Relaxed structures from a DFT study of the bcc Mo(110) / 15 atomic planes of O-terminated monoclinic MoO2(010) / bcc Mo(110) junction

They can include metastable forms and reference structures, such as a clean host or a free molecule. Learned potentials proposed many of the starting structures, and made any amorphous part.

The stack (Mo150O60), relaxed in r2SCAN under constraints:
210
Lattice="5.497 0 0 -2.8518 15.0243 0 0 0 46" pbc="T T F"
Mo 1.824 1.252 6.5
Mo 4.572 1.252 6.5
Mo -0.026 3.756 6.5
Mo 2.723 3.756 6.5
Mo 0.873 6.26 6.5
Mo 3.622 6.26 6.5
Mo -0.976 8.764 6.5
Mo 1.772 8.764 6.5
Mo -0.077 11.268 6.5
Mo 2.671 11.268 6.5
Mo -1.927 13.772 6.5
Mo 0.822 13.772 6.5
Mo 0 0 8.747
Mo 2.749 0 8.747
Mo 0.899 2.504 8.747
Mo 3.647 2.504 8.747
Mo -0.951 5.008 8.747
Mo 1.798 5.008 8.747
Mo -0.052 7.512 8.747
Mo 2.697 7.512 8.747
Mo -1.901 10.016 8.747
Mo 0.847 10.016 8.747
Mo -1.002 12.52 8.747
Mo 1.746 12.52 8.747
Mo 4.561 1.246 10.997
Mo 1.822 1.258 10.989
Mo -0.034 3.754 10.997
Mo 2.727 3.758 10.989
Mo 0.878 6.257 10.979
Mo 3.632 6.278 10.989
Mo -0.97 8.776 10.981
Mo 1.772 8.772 10.98
Mo -0.088 11.27 10.984
Mo 2.672 11.274 10.989
Mo -1.941 13.775 10.995
Mo 0.797 13.762 10.996
Mo 0.894 2.497 13.238
Mo -0.926 4.987 13.248
Mo 1.832 5.016 13.208
Mo -0.018 7.528 13.245
Mo 2.719 7.515 13.205
Mo 0.853 10.012 13.214
Mo 3.573 10.008 13.231
Mo 1.683 12.506 13.227
Mo 2.593 15.011 13.209
Mo 3.624 2.465 13.277
Mo -1.043 12.484 13.258
Mo -0.148 14.991 13.277
Mo -0.027 3.698 15.406
Mo 3.681 6.322 15.441
Mo -0.88 8.853 15.41
Mo 1.636 1.156 15.497
Mo 4.513 1.222 15.52
Mo 2.596 3.731 15.504
Mo 0.916 6.209 15.471
Mo 2.446 11.201 15.512
Mo -0.227 11.315 15.53
Mo -2.158 13.685 15.456
Mo 0.694 13.824 15.521
Mo 1.808 8.678 15.615
O 2.385 5.433 16.716
O 3.4 7.97 16.778
O 3.019 0.451 16.904
O 4.265 2.816 16.875
O -0.372 5.448 16.893
O -0.789 12.942 16.852
Mo -0.365 7.436 17.731
Mo 2.497 12.341 17.835
Mo 2.431 2.315 17.909
Mo 1.188 9.668 17.941
Mo -1.689 14.575 17.893
Mo 3.688 4.473 18.031
O 0.865 11.541 18.702
O 0.89 1.403 18.816
O -0.502 9.145 18.809
O 2.155 14.16 18.788
O 3.672 6.311 18.923
O 2.064 3.984 18.958
O 0.833 6.59 19.12
O 2.341 8.921 19.229
O -1.933 11.531 19.186
O 3.571 1.552 19.284
O -0.46 13.955 19.343
O -0.535 3.89 19.363
Mo 2.414 7.012 20.219
Mo -0.305 12.069 20.242
Mo -0.302 2.017 20.287
Mo 0.991 4.934 20.338
Mo -1.617 9.908 20.315
Mo 1.037 14.908 20.335
O -1.505 8.042 21.191
O 1.257 13.035 21.203
O 0.035 0.333 21.329
O 1.207 3.038 21.253
O 2.64 5.364 21.332
O 0.016 10.373 21.29
O 1.334 7.877 21.623
O -1.394 12.87 21.648
O 4.084 2.861 21.676
O 2.65 10.532 21.731
O 2.675 0.517 21.753
O -0.195 5.557 21.752
Mo 2.441 2.412 22.665
Mo 3.771 4.537 22.745
Mo -0.306 7.435 22.652
Mo 1.096 9.53 22.73
Mo 2.467 12.417 22.657
Mo -1.717 14.529 22.741
O 0.906 1.394 23.645
O 3.63 6.429 23.624
O 0.918 11.423 23.622
O 2.123 4.082 23.738
O -0.561 9.103 23.721
O 2.136 14.079 23.735
O 3.542 1.574 24.083
O 0.783 6.607 24.076
O -1.927 11.594 24.085
O -0.517 3.917 24.182
O 2.293 8.929 24.189
O -0.499 13.913 24.175
Mo -0.303 2.03 25.054
Mo 2.449 7.046 25.063
Mo -0.26 12.029 25.058
Mo 1.029 14.915 25.147
Mo 1.033 4.927 25.157
Mo -1.623 9.916 25.168
O 1.184 3.011 26.039
O -1.504 8.022 26.043
O 0.025 0.361 26.119
O 2.716 5.357 26.083
O 0.066 10.364 26.106
O 1.232 13.028 26.072
O -1.343 12.878 26.545
O 2.681 0.51 26.6
O 4.072 2.823 26.581
O -0.146 5.503 26.619
O 1.376 7.814 26.563
O 2.722 10.562 26.634
Mo 2.402 2.379 27.465
Mo -0.287 7.357 27.521
Mo 2.52 12.416 27.474
Mo -1.731 14.595 27.524
Mo 3.701 4.536 27.583
Mo 1.14 9.528 27.572
O 1.722 4.16 28.415
O 3.352 6.561 28.373
O 0.529 1.572 28.456
O -0.703 9.239 28.488
O 0.823 11.56 28.479
O 1.902 14.182 28.532
Mo 1.609 5.931 29.655
Mo 3.221 8.428 29.676
Mo 4.443 0.826 29.819
Mo 0.037 3.275 29.765
Mo -0.925 5.818 29.846
Mo 1.854 0.881 29.887
Mo 2.916 3.395 29.926
Mo 0.657 8.319 29.856
Mo -0.58 10.854 29.922
Mo 2.282 10.85 29.864
Mo 0.485 13.272 29.87
Mo -2.137 13.416 29.936
Mo 0.707 2.133 32.084
Mo 1.551 4.637 32.086
Mo -0.31 7.085 32.13
Mo 2.446 7.094 32.11
Mo -1.332 12.09 32.149
Mo 1.438 12.134 32.114
Mo 2.405 14.644 32.096
Mo 3.458 2.081 32.184
Mo 4.286 4.565 32.224
Mo 0.54 9.646 32.177
Mo 3.281 9.569 32.162
Mo -0.346 14.608 32.153
Mo 1.564 0.831 34.377
Mo 4.328 0.844 34.381
Mo -0.264 3.342 34.391
Mo 2.452 3.332 34.386
Mo 0.623 5.844 34.382
Mo 3.355 5.843 34.4
Mo -1.239 8.347 34.398
Mo 1.503 8.342 34.39
Mo -0.345 10.856 34.382
Mo 2.398 10.85 34.397
Mo -2.204 13.349 34.387
Mo 0.556 13.36 34.374
Mo 0.634 2.093 36.626
Mo 3.382 2.093 36.626
Mo 1.533 4.597 36.626
Mo 4.281 4.597 36.626
Mo -0.317 7.101 36.626
Mo 2.432 7.101 36.626
Mo 0.582 9.605 36.626
Mo 3.33 9.605 36.626
Mo -1.268 12.109 36.626
Mo 1.481 12.109 36.626
Mo -0.369 14.614 36.626
Mo 2.38 14.614 36.626
Mo 1.558 0.841 38.873
Mo 4.307 0.841 38.873
Mo -0.291 3.345 38.873
Mo 2.457 3.345 38.873
Mo 0.608 5.849 38.873
Mo 3.356 5.849 38.873
Mo -1.242 8.353 38.873
Mo 1.507 8.353 38.873
Mo -0.343 10.857 38.873
Mo 2.406 10.857 38.873
Mo -2.192 13.361 38.873
Mo 0.556 13.361 38.873

One of the parted halves (Mo90O60), relaxed in r2SCAN with the first 24 atoms held:
150
Lattice="5.497 0 0 -2.8518 15.0243 0 0 0 46" pbc="T T F"
Mo 1.824 1.252 6.5
Mo 4.572 1.252 6.5
Mo -0.026 3.756 6.5
Mo 2.723 3.756 6.5
Mo 0.873 6.26 6.5
Mo 3.622 6.26 6.5
Mo -0.976 8.764 6.5
Mo 1.772 8.764 6.5
Mo -0.077 11.268 6.5
Mo 2.671 11.268 6.5
Mo -1.927 13.772 6.5
Mo 0.822 13.772 6.5
Mo 0 0 8.747
Mo 2.749 0 8.747
Mo 0.899 2.504 8.747
Mo 3.647 2.504 8.747
Mo -0.951 5.008 8.747
Mo 1.798 5.008 8.747
Mo -0.052 7.512 8.747
Mo 2.697 7.512 8.747
Mo -1.901 10.016 8.747
Mo 0.847 10.016 8.747
Mo -1.002 12.52 8.747
Mo 1.746 12.52 8.747
Mo 1.821 1.258 10.976
Mo 4.575 1.263 10.984
Mo -0.041 3.76 10.991
Mo 2.724 3.762 10.973
Mo 0.845 6.262 10.982
Mo 3.627 6.272 10.987
Mo -0.983 8.774 10.997
Mo 1.751 8.761 10.992
Mo -0.067 11.28 10.987
Mo 2.671 11.27 11
Mo -1.925 13.773 10.992
Mo 0.829 13.779 10.977
Mo 1.793 5.039 13.149
Mo 2.796 0.036 13.212
Mo 0.891 2.519 13.242
Mo 2.618 7.522 13.188
Mo 3.572 10.022 13.223
Mo -0.937 12.54 13.227
Mo -2.81 14.984 13.198
Mo 3.633 2.511 13.265
Mo 4.529 4.967 13.288
Mo -0.127 7.472 13.288
Mo 0.822 9.985 13.277
Mo 1.789 12.496 13.261
Mo 3.157 6.203 15.445
Mo -0.125 11.212 15.437
Mo -0.073 1.288 15.52
Mo 1.495 3.791 15.528
Mo -1.276 8.717 15.485
Mo 2.749 11.353 15.506
Mo -1.689 13.775 15.453
Mo 0.951 13.781 15.513
Mo 0.54 6.33 15.612
Mo 1.634 8.773 15.554
Mo 2.862 1.173 15.699
Mo 4.46 3.671 15.721
O 1.329 10.434 16.842
O 1.289 0.376 16.889
O 0.038 8.028 16.925
O 2.411 13.072 16.899
O 2.711 3.052 17.005
O 4.331 5.436 16.969
Mo 4.948 0.081 17.809
Mo 2.349 5.076 17.792
Mo -0.542 10.028 17.836
Mo 0.863 2.253 17.867
Mo 3.655 7.225 17.905
Mo 0.722 12.202 17.894
O 0.518 14.06 18.73
O 4.696 1.796 18.818
O 0.689 4.108 18.767
O 1.981 6.79 18.799
O 3.386 9.093 18.769
O -0.918 11.746 18.819
O 2.091 1.583 19.33
O 3.318 4.263 19.309
O 0.537 9.249 19.269
O 2.008 11.587 19.308
O -2.324 14.261 19.271
O -0.638 6.6 19.354
Mo -0.496 4.682 20.223
Mo 2.194 9.689 20.224
Mo -0.626 14.695 20.195
Mo 3.621 2.578 20.317
Mo 0.865 7.582 20.321
Mo -1.979 12.592 20.304
O 3.809 0.68 21.162
O 1.058 5.703 21.198
O -1.762 10.697 21.2
O -0.202 3.005 21.29
O 2.521 8.019 21.304
O -0.304 13.013 21.27
O 1.183 0.51 21.634
O 3.913 5.515 21.681
O 1.105 10.512 21.651
O 2.347 13.193 21.737
O 2.439 3.202 21.762
O -0.336 8.181 21.77
Mo 5.024 0.074 22.601
Mo 2.238 5.109 22.646
Mo -0.549 10.083 22.64
Mo 0.883 2.181 22.695
Mo 3.575 7.188 22.742
Mo 0.798 12.181 22.697
O 0.691 4.072 23.632
O 0.643 14.09 23.562
O 4.73 1.724 23.691
O 3.383 9.075 23.658
O -0.841 11.754 23.707
O 1.914 6.775 23.751
O -2.22 14.257 24.039
O 2.098 1.564 24.148
O 3.316 4.255 24.105
O 0.526 9.309 24.107
O -0.751 6.565 24.241
O 2.006 11.591 24.197
Mo -0.522 4.661 25.034
Mo -0.562 14.694 24.965
Mo 3.673 2.549 25.097
Mo 2.202 9.713 25.084
Mo -1.895 12.579 25.112
Mo 0.811 7.655 25.17
O 0.991 5.682 26
O -0.159 13.072 26.045
O 3.88 0.664 26.051
O -0.163 2.985 26.138
O -1.77 10.644 26.056
O 2.419 8.067 26.266
O 1.279 0.473 26.506
O 2.515 3.086 26.602
O -0.396 8.142 26.636
O 2.476 13.261 26.573
O 1.171 10.619 26.688
O 4.011 5.302 26.756
Mo 2.119 4.931 27.293
Mo 5.064 0.09 27.378
Mo 0.826 2.146 27.49
Mo 3.53 7.075 27.543
Mo 0.761 12.443 27.531
Mo -0.487 10.181 27.581
O -0.963 11.962 28.172
O 1.183 4.085 28.546
O 4.996 1.506 28.718
O 1.297 13.75 28.681
O -0.283 9.399 29.047
O 3.098 7.425 29.127

One of the parted halves (Mo90O60, net moment 0.5 μB), relaxed in r2SCAN with the first 24 atoms held:
150
Lattice="5.497 0 0 -2.8518 15.0243 0 0 0 46" pbc="T T F"
Mo 1.824 1.252 6.5
Mo 4.572 1.252 6.5
Mo -0.026 3.756 6.5
Mo 2.723 3.756 6.5
Mo 0.873 6.26 6.5
Mo 3.622 6.26 6.5
Mo -0.976 8.764 6.5
Mo 1.772 8.764 6.5
Mo -0.077 11.268 6.5
Mo 2.671 11.268 6.5
Mo -1.927 13.772 6.5
Mo 0.822 13.772 6.5
Mo 0 0 8.747
Mo 2.749 0 8.747
Mo 0.899 2.504 8.747
Mo 3.647 2.504 8.747
Mo -0.951 5.008 8.747
Mo 1.798 5.008 8.747
Mo -0.052 7.512 8.747
Mo 2.697 7.512 8.747
Mo -1.901 10.016 8.747
Mo 0.847 10.016 8.747
Mo -1.002 12.52 8.747
Mo 1.746 12.52 8.747
Mo 1.821 1.258 10.976
Mo 4.576 1.263 10.984
Mo -0.041 3.76 10.991
Mo 2.724 3.762 10.973
Mo 0.845 6.262 10.982
Mo 3.627 6.272 10.987
Mo -0.982 8.774 10.997
Mo 1.751 8.761 10.992
Mo -0.066 11.28 10.987
Mo 2.671 11.27 11
Mo -1.925 13.773 10.992
Mo 0.829 13.779 10.977
Mo 1.794 5.039 13.149
Mo 2.796 0.036 13.211
Mo 0.892 2.519 13.244
Mo 2.62 7.522 13.189
Mo 3.573 10.022 13.222
Mo -0.937 12.541 13.226
Mo -2.811 14.984 13.198
Mo 3.633 2.51 13.266
Mo 4.53 4.966 13.288
Mo -0.126 7.471 13.289
Mo 0.822 9.984 13.276
Mo 1.79 12.496 13.26
Mo 3.158 6.202 15.447
Mo -0.124 11.212 15.437
Mo -0.072 1.288 15.521
Mo 1.499 3.789 15.531
Mo -1.275 8.719 15.486
Mo 2.75 11.355 15.504
Mo -1.689 13.777 15.453
Mo 0.948 13.781 15.509
Mo 0.542 6.331 15.61
Mo 1.636 8.772 15.553
Mo 2.864 1.175 15.7
Mo 4.465 3.672 15.722
O 1.333 10.435 16.839
O 1.29 0.378 16.89
O 0.041 8.025 16.923
O 2.41 13.074 16.896
O 2.715 3.045 17.006
O 4.337 5.436 16.968
Mo 4.948 0.081 17.809
Mo 2.357 5.066 17.799
Mo -0.535 10.023 17.837
Mo 0.86 2.254 17.87
Mo 3.657 7.22 17.902
Mo 0.721 12.202 17.893
O 0.517 14.058 18.728
O 4.696 1.792 18.822
O 0.7 4.105 18.769
O 1.986 6.78 18.8
O 3.398 9.089 18.768
O -0.916 11.741 18.817
O 2.087 1.582 19.333
O 3.331 4.253 19.31
O 0.554 9.239 19.261
O 2.009 11.588 19.299
O -2.323 14.26 19.267
O -0.636 6.597 19.352
Mo -0.486 4.69 20.231
Mo 2.205 9.696 20.222
Mo -0.625 14.703 20.194
Mo 3.618 2.563 20.327
Mo 0.866 7.568 20.321
Mo -1.982 12.587 20.3
O 3.81 0.67 21.171
O 1.06 5.698 21.209
O -1.757 10.692 21.196
O -0.205 3.003 21.298
O 2.518 8.017 21.304
O -0.31 13.016 21.266
O 1.18 0.508 21.647
O 1.109 10.52 21.644
O 3.909 5.516 21.687
O 2.345 13.197 21.737
O 2.434 3.188 21.778
O -0.336 8.18 21.765
Mo 5.02 0.062 22.613
Mo -0.543 10.073 22.628
Mo 0.881 2.18 22.707
Mo 2.24 5.098 22.66
Mo 3.58 7.191 22.746
Mo 0.797 12.194 22.689
O 0.691 4.074 23.646
O 3.403 9.08 23.646
O 0.622 14.095 23.57
O 4.726 1.711 23.7
O -0.841 11.741 23.69
O 1.926 6.771 23.764
O 3.317 4.25 24.126
O 0.542 9.295 24.097
O -2.238 14.253 24.061
O 2.074 1.567 24.2
O -0.751 6.573 24.241
O 2.002 11.604 24.176
Mo -0.518 4.676 25.047
Mo -0.576 14.704 24.991
Mo 3.693 2.542 25.105
Mo 2.213 9.732 25.068
Mo -1.892 12.543 25.09
Mo 0.813 7.633 25.171
O 0.984 5.683 26.037
O -1.771 10.645 26.048
O -0.165 13.05 26.027
O 3.825 0.641 26.124
O -0.161 2.991 26.159
O 2.406 8.114 26.292
O -0.393 8.19 26.619
O 2.485 13.209 26.595
O 1.245 0.425 26.652
O 2.593 3.083 26.665
O 1.16 10.618 26.672
O 4.004 5.331 26.804
Mo 2.125 4.918 27.315
Mo 2.156 14.972 27.373
Mo 0.932 2.243 27.481
Mo 3.548 7.132 27.53
Mo 0.746 12.416 27.527
Mo -0.478 10.16 27.583
O -0.961 11.942 28.201
O 1.192 4.002 28.581
O 1.328 13.731 28.7
O 0.011 1.138 28.773
O -0.196 9.4 29.048
O 3.257 7.404 29.158

One of the parted halves (Mo60), relaxed in r2SCAN with the first 24 atoms held:
60
Lattice="5.497 0 0 -2.8518 15.0243 0 0 0 46" pbc="T T F"
Mo 1.767 2.258 36.587
Mo 4.516 2.258 36.587
Mo -0.082 4.762 36.587
Mo 2.666 4.762 36.587
Mo 0.817 7.266 36.587
Mo 3.565 7.266 36.587
Mo -1.033 9.77 36.587
Mo 1.716 9.77 36.587
Mo -0.134 12.274 36.587
Mo 2.614 12.274 36.587
Mo -1.984 14.778 36.587
Mo 0.765 14.778 36.587
Mo -0.057 1.006 38.834
Mo 2.692 1.006 38.834
Mo 0.842 3.51 38.834
Mo 3.591 3.51 38.834
Mo -1.007 6.014 38.834
Mo 1.741 6.014 38.834
Mo -0.108 8.518 38.834
Mo 2.64 8.518 38.834
Mo -1.958 11.022 38.834
Mo 0.791 11.022 38.834
Mo -1.059 13.526 38.834
Mo 1.69 13.526 38.834
Mo -0.056 1.007 29.942
Mo 2.692 1.007 29.942
Mo 0.843 3.511 29.943
Mo 3.592 3.511 29.943
Mo -1.008 6.015 29.942
Mo 1.742 6.015 29.942
Mo -0.107 8.52 29.942
Mo 2.642 8.519 29.942
Mo -1.959 11.023 29.943
Mo 0.791 11.024 29.942
Mo -1.057 13.527 29.943
Mo 1.691 13.528 29.942
Mo 1.768 2.259 32.087
Mo 4.516 2.259 32.087
Mo -0.082 4.763 32.087
Mo 2.667 4.763 32.088
Mo 0.817 7.267 32.087
Mo 3.566 7.267 32.087
Mo -1.033 9.771 32.087
Mo 1.716 9.771 32.087
Mo -0.133 12.275 32.088
Mo 2.615 12.275 32.087
Mo -1.983 14.779 32.088
Mo 0.766 14.779 32.087
Mo -0.056 1.007 34.342
Mo 2.693 1.006 34.342
Mo 0.842 3.51 34.342
Mo 3.591 3.51 34.342
Mo -1.007 6.015 34.342
Mo 1.742 6.015 34.341
Mo -0.108 8.519 34.341
Mo 2.64 8.518 34.342
Mo -1.957 11.023 34.342
Mo 0.791 11.023 34.342
Mo -1.059 13.527 34.342
Mo 1.69 13.527 34.342
